Relaxed structures from a DFT study of the reaction PH3(g) → PH2* + H* (dissociative adsorption; PH2 goes to the Si atom and H to the C atom) at the two atoms of one dimer (bare Si and bare C) on clean Si(001)-2×1

They can include metastable forms and reference structures, such as a clean host or a free molecule. Learned potentials proposed many of the starting structures, and made any amorphous part.

A slab (CH35PSi111), relaxed in r2SCAN+rVV10 with the first 64 atoms held:
148
Lattice="15.3748 0 0 0 15.3748 0 0 0 25" pbc="T T F"
H 1.922 0.789 6
H 5.766 0.789 6
H 9.609 0.789 6
H 13.453 0.789 6
H 1.922 3.055 6
H 5.766 3.055 6
H 9.609 3.055 6
H 13.453 3.055 6
H 1.922 4.633 6
H 5.766 4.633 6
H 9.609 4.633 6
H 13.453 4.633 6
H 1.922 6.899 6
H 5.766 6.899 6
H 9.609 6.899 6
H 13.453 6.899 6
H 1.922 8.476 6
H 5.766 8.476 6
H 9.609 8.476 6
H 13.453 8.476 6
H 1.922 10.742 6
H 5.766 10.742 6
H 9.609 10.742 6
H 13.453 10.742 6
H 1.922 12.32 6
H 5.766 12.32 6
H 9.609 12.32 6
H 13.453 12.32 6
H 1.922 14.586 6
H 5.766 14.586 6
H 9.609 14.586 6
H 13.453 14.586 6
Si 1.922 1.922 6.968
Si 5.766 1.922 6.968
Si 9.609 1.922 6.968
Si 13.453 1.922 6.968
Si 1.922 5.766 6.968
Si 5.766 5.766 6.968
Si 9.609 5.766 6.968
Si 13.453 5.766 6.968
Si 1.922 9.609 6.968
Si 5.766 9.609 6.968
Si 9.609 9.609 6.968
Si 13.453 9.609 6.968
Si 1.922 13.453 6.968
Si 5.766 13.453 6.968
Si 9.609 13.453 6.968
Si 13.453 13.453 6.968
Si 0 1.922 8.327
Si 3.844 1.922 8.327
Si 7.687 1.922 8.327
Si 11.531 1.922 8.327
Si 0 5.766 8.327
Si 3.844 5.766 8.327
Si 7.687 5.766 8.327
Si 11.531 5.766 8.327
Si 0 9.609 8.327
Si 3.844 9.609 8.327
Si 7.687 9.609 8.327
Si 11.531 9.609 8.327
Si 0 13.453 8.327
Si 3.844 13.453 8.327
Si 7.687 13.453 8.327
Si 11.531 13.453 8.327
Si 3.901 0 9.686
Si 7.672 0 9.692
Si 11.59 0.001 9.689
Si 3.861 3.847 9.69
Si 7.613 3.841 9.672
Si 11.562 3.84 9.675
Si 15.302 3.85 9.69
Si 3.909 7.687 9.688
Si 7.67 7.687 9.678
Si 11.598 7.687 9.675
Si 15.369 7.689 9.678
Si 3.863 11.528 9.691
Si 7.613 11.534 9.675
Si 11.561 11.535 9.676
Si 15.306 11.525 9.694
Si 15.35 15.373 9.688
Si 1.942 0.001 10.945
Si 1.887 3.847 10.941
Si 9.582 3.793 10.892
Si 1.952 7.689 10.947
Si 9.641 7.685 10.923
Si 1.893 11.529 10.948
Si 9.583 11.581 10.897
Si 9.64 0.001 10.961
Si 5.801 7.688 11.147
Si 13.492 7.685 11.123
Si 5.792 15.373 11.145
Si 13.473 0.003 11.154
Si 5.744 3.852 11.151
Si 13.413 3.862 11.165
Si 5.742 11.522 11.157
Si 13.413 11.513 11.166
Si 9.595 5.707 12.185
Si 9.596 9.662 12.185
Si 1.916 1.921 12.261
Si 9.608 1.925 12.274
Si 1.919 5.77 12.264
Si 1.924 9.609 12.278
Si 1.921 13.453 12.27
Si 9.61 13.454 12.275
Si 5.764 1.925 12.55
Si 13.459 1.935 12.562
Si 5.786 5.778 12.57
Si 13.44 5.806 12.575
Si 5.789 9.596 12.577
Si 13.431 9.564 12.572
Si 5.768 13.449 12.558
Si 13.451 13.446 12.559
Si 3.713 1.833 13.761
Si 11.419 1.892 13.806
Si 7.793 2.036 13.802
Si 0.116 2.05 13.814
Si 7.855 5.647 13.79
Si 0.112 5.651 13.817
Si 3.72 5.858 13.766
Si 11.352 6.04 13.767
Si 11.349 9.334 13.765
Si 3.746 9.499 13.817
Si 0.103 9.701 13.811
Si 7.86 9.726 13.795
Si 0.109 13.347 13.806
Si 7.799 13.335 13.808
Si 11.418 13.493 13.808
Si 3.736 13.558 13.808
C 10.66 7.686 14.327
Si 8.859 7.686 14.413
Si 0.988 0.012 14.524
Si 8.675 0 14.522
Si 1.001 7.675 14.534
Si 2.848 11.527 14.543
Si 10.54 3.959 14.596
Si 10.544 11.42 14.586
Si 2.977 3.846 14.762
Si 3.212 0.019 15.232
Si 10.892 0.005 15.215
Si 3.224 7.666 15.244
Si 0.616 3.848 15.323
Si 8.3 3.848 15.279
Si 0.622 11.527 15.259
Si 8.318 11.525 15.275
H 5.456 3.843 16.72
P 4.044 3.84 16.789
H 3.782 2.737 17.622
H 3.779 4.933 17.634

A slab (CH35PSi111), relaxed in r2SCAN+rVV10 with the first 64 atoms held:
148
Lattice="15.3748 0 0 0 15.3748 0 0 0 25" pbc="T T F"
H 1.922 0.789 6
H 5.766 0.789 6
H 9.609 0.789 6
H 13.453 0.789 6
H 1.922 3.055 6
H 5.766 3.055 6
H 9.609 3.055 6
H 13.453 3.055 6
H 1.922 4.633 6
H 5.766 4.633 6
H 9.609 4.633 6
H 13.453 4.633 6
H 1.922 6.899 6
H 5.766 6.899 6
H 9.609 6.899 6
H 13.453 6.899 6
H 1.922 8.476 6
H 5.766 8.476 6
H 9.609 8.476 6
H 13.453 8.476 6
H 1.922 10.742 6
H 5.766 10.742 6
H 9.609 10.742 6
H 13.453 10.742 6
H 1.922 12.32 6
H 5.766 12.32 6
H 9.609 12.32 6
H 13.453 12.32 6
H 1.922 14.586 6
H 5.766 14.586 6
H 9.609 14.586 6
H 13.453 14.586 6
Si 1.922 1.922 6.968
Si 5.766 1.922 6.968
Si 9.609 1.922 6.968
Si 13.453 1.922 6.968
Si 1.922 5.766 6.968
Si 5.766 5.766 6.968
Si 9.609 5.766 6.968
Si 13.453 5.766 6.968
Si 1.922 9.609 6.968
Si 5.766 9.609 6.968
Si 9.609 9.609 6.968
Si 13.453 9.609 6.968
Si 1.922 13.453 6.968
Si 5.766 13.453 6.968
Si 9.609 13.453 6.968
Si 13.453 13.453 6.968
Si 0 1.922 8.327
Si 3.844 1.922 8.327
Si 7.687 1.922 8.327
Si 11.531 1.922 8.327
Si 0 5.766 8.327
Si 3.844 5.766 8.327
Si 7.687 5.766 8.327
Si 11.531 5.766 8.327
Si 0 9.609 8.327
Si 3.844 9.609 8.327
Si 7.687 9.609 8.327
Si 11.531 9.609 8.327
Si 0 13.453 8.327
Si 3.844 13.453 8.327
Si 7.687 13.453 8.327
Si 11.531 13.453 8.327
Si 3.901 0 9.686
Si 7.673 0 9.691
Si 11.591 0 9.689
Si 3.86 3.847 9.69
Si 7.613 3.841 9.672
Si 11.562 3.84 9.676
Si 15.302 3.85 9.69
Si 3.908 7.687 9.687
Si 7.67 7.687 9.678
Si 11.598 7.687 9.676
Si 15.368 7.689 9.678
Si 3.863 11.528 9.691
Si 7.613 11.534 9.675
Si 11.562 11.535 9.676
Si 15.307 11.525 9.695
Si 15.349 15.373 9.689
Si 1.942 0.001 10.945
Si 1.886 3.848 10.941
Si 9.582 3.793 10.892
Si 1.951 7.689 10.947
Si 9.641 7.686 10.924
Si 1.893 11.529 10.949
Si 9.583 11.581 10.895
Si 9.64 0 10.961
Si 5.792 -0.001 11.143
Si 5.802 7.688 11.145
Si 13.492 7.685 11.125
Si 13.472 0.003 11.155
Si 5.744 3.852 11.151
Si 13.413 3.862 11.166
Si 5.742 11.521 11.156
Si 13.413 11.513 11.168
Si 9.595 5.707 12.185
Si 9.594 9.663 12.185
Si 1.916 1.922 12.259
Si 9.608 1.924 12.274
Si 1.917 5.771 12.264
Si 1.925 9.608 12.279
Si 1.924 13.453 12.271
Si 9.61 13.451 12.275
Si 5.764 1.925 12.549
Si 13.459 1.935 12.563
Si 5.785 5.778 12.569
Si 13.44 5.806 12.577
Si 5.789 9.595 12.574
Si 13.43 9.565 12.575
Si 5.768 13.45 12.555
Si 13.451 13.445 12.562
Si 3.713 1.833 13.759
Si 11.418 1.891 13.808
Si 7.793 2.036 13.802
Si 0.118 2.05 13.815
Si 7.854 5.646 13.789
Si 0.113 5.65 13.819
Si 3.72 5.858 13.763
Si 11.351 6.04 13.769
Si 11.346 9.335 13.767
Si 3.749 9.495 13.817
Si 0.104 9.699 13.812
Si 7.858 9.727 13.794
Si 0.111 13.349 13.807
Si 7.798 13.334 13.806
Si 11.416 13.491 13.811
Si 3.74 13.56 13.808
C 10.657 7.686 14.327
Si 8.856 7.686 14.413
Si 0.992 0.013 14.524
Si 8.673 -0.001 14.521
Si 1.004 7.674 14.536
Si 2.865 11.526 14.548
Si 10.539 3.959 14.597
Si 10.53 11.421 14.585
Si 2.979 3.847 14.759
Si 3.216 0.021 15.232
Si 10.889 0.005 15.217
Si 3.227 7.663 15.247
Si 0.638 11.527 15.249
Si 0.618 3.847 15.324
Si 8.298 3.848 15.279
Si 8.302 11.525 15.283
H 5.477 3.84 16.685
P 4.066 3.849 16.775
H 3.814 2.754 17.623
H 3.82 4.951 17.614

A slab (CH35PSi111), relaxed in r2SCAN+rVV10 with the first 64 atoms held:
148
Lattice="15.3748 0 0 0 15.3748 0 0 0 25" pbc="T T F"
H 1.922 0.789 6
H 5.766 0.789 6
H 9.609 0.789 6
H 13.453 0.789 6
H 1.922 3.055 6
H 5.766 3.055 6
H 9.609 3.055 6
H 13.453 3.055 6
H 1.922 4.633 6
H 5.766 4.633 6
H 9.609 4.633 6
H 13.453 4.633 6
H 1.922 6.899 6
H 5.766 6.899 6
H 9.609 6.899 6
H 13.453 6.899 6
H 1.922 8.476 6
H 5.766 8.476 6
H 9.609 8.476 6
H 13.453 8.476 6
H 1.922 10.742 6
H 5.766 10.742 6
H 9.609 10.742 6
H 13.453 10.742 6
H 1.922 12.32 6
H 5.766 12.32 6
H 9.609 12.32 6
H 13.453 12.32 6
H 1.922 14.586 6
H 5.766 14.586 6
H 9.609 14.586 6
H 13.453 14.586 6
Si 1.922 1.922 6.968
Si 5.766 1.922 6.968
Si 9.609 1.922 6.968
Si 13.453 1.922 6.968
Si 1.922 5.766 6.968
Si 5.766 5.766 6.968
Si 9.609 5.766 6.968
Si 13.453 5.766 6.968
Si 1.922 9.609 6.968
Si 5.766 9.609 6.968
Si 9.609 9.609 6.968
Si 13.453 9.609 6.968
Si 1.922 13.453 6.968
Si 5.766 13.453 6.968
Si 9.609 13.453 6.968
Si 13.453 13.453 6.968
Si 0 1.922 8.327
Si 3.844 1.922 8.327
Si 7.687 1.922 8.327
Si 11.531 1.922 8.327
Si 0 5.766 8.327
Si 3.844 5.766 8.327
Si 7.687 5.766 8.327
Si 11.531 5.766 8.327
Si 0 9.609 8.327
Si 3.844 9.609 8.327
Si 7.687 9.609 8.327
Si 11.531 9.609 8.327
Si 0 13.453 8.327
Si 3.844 13.453 8.327
Si 7.687 13.453 8.327
Si 11.531 13.453 8.327
Si 7.674 0 9.695
Si 3.874 3.846 9.684
Si 7.634 3.842 9.675
Si 11.572 3.84 9.671
Si 15.318 3.849 9.691
Si 3.898 7.689 9.683
Si 7.66 7.691 9.673
Si 11.579 7.689 9.678
Si 15.355 7.69 9.676
Si 3.864 11.527 9.698
Si 7.621 11.532 9.675
Si 11.562 11.533 9.68
Si 15.305 11.524 9.694
Si 3.897 15.373 9.684
Si 11.578 15.373 9.691
Si 15.339 15.373 9.691
Si 1.909 3.845 10.942
Si 9.604 3.806 10.903
Si 1.939 7.692 10.943
Si 9.617 7.697 10.928
Si 9.587 11.579 10.904
Si 1.935 15.369 10.942
Si 9.634 0.002 10.979
Si 1.887 11.528 10.953
Si 5.759 3.85 11.142
Si 5.788 7.693 11.137
Si 13.478 7.682 11.121
Si 5.787 15.369 11.141
Si 13.431 3.859 11.157
Si 5.752 11.521 11.158
Si 13.417 11.507 11.173
Si 13.459 15.373 11.156
Si 9.651 5.731 12.18
Si 9.597 9.663 12.198
Si 1.979 1.919 12.261
Si 9.679 1.933 12.277
Si 1.978 5.768 12.265
Si 1.925 9.607 12.286
Si 9.612 13.448 12.285
Si 1.924 13.452 12.28
Si 5.738 1.922 12.54
Si 5.745 5.781 12.549
Si 13.406 1.935 12.556
Si 13.382 5.798 12.561
Si 5.802 9.594 12.575
Si 13.429 9.555 12.58
Si 5.783 13.448 12.56
Si 13.449 13.441 12.566
Si 7.801 1.928 13.727
Si 7.839 5.755 13.69
Si 0.091 1.92 13.761
Si 3.724 1.911 13.824
Si 0.08 5.775 13.762
Si 3.726 5.781 13.827
Si 11.316 5.925 13.805
Si 11.356 9.304 13.78
Si 3.759 9.499 13.811
Si 0.101 9.705 13.827
Si 7.865 9.725 13.811
Si 0.107 13.336 13.823
Si 7.808 13.318 13.825
Si 11.419 13.465 13.817
Si 3.752 13.554 13.804
Si 11.406 2.032 13.863
C 10.679 7.641 14.312
Si 8.885 7.706 14.427
Si 1.152 3.849 14.535
Si 1.085 7.723 14.548
Si 2.872 11.525 14.54
Si 1.074 15.33 14.542
Si 8.729 15.33 14.535
Si 10.53 11.39 14.583
Si 8.692 3.848 14.779
Si 10.933 0.03 15.149
Si 3.284 0.024 15.231
Si 3.357 3.845 15.181
Si 3.293 7.659 15.245
Si 11.015 3.981 15.256
Si 0.646 11.523 15.265
Si 8.308 11.513 15.301
H 6.091 3.86 16.604
P 7.501 3.878 16.74
H 7.731 2.804 17.62
H 7.709 4.988 17.58
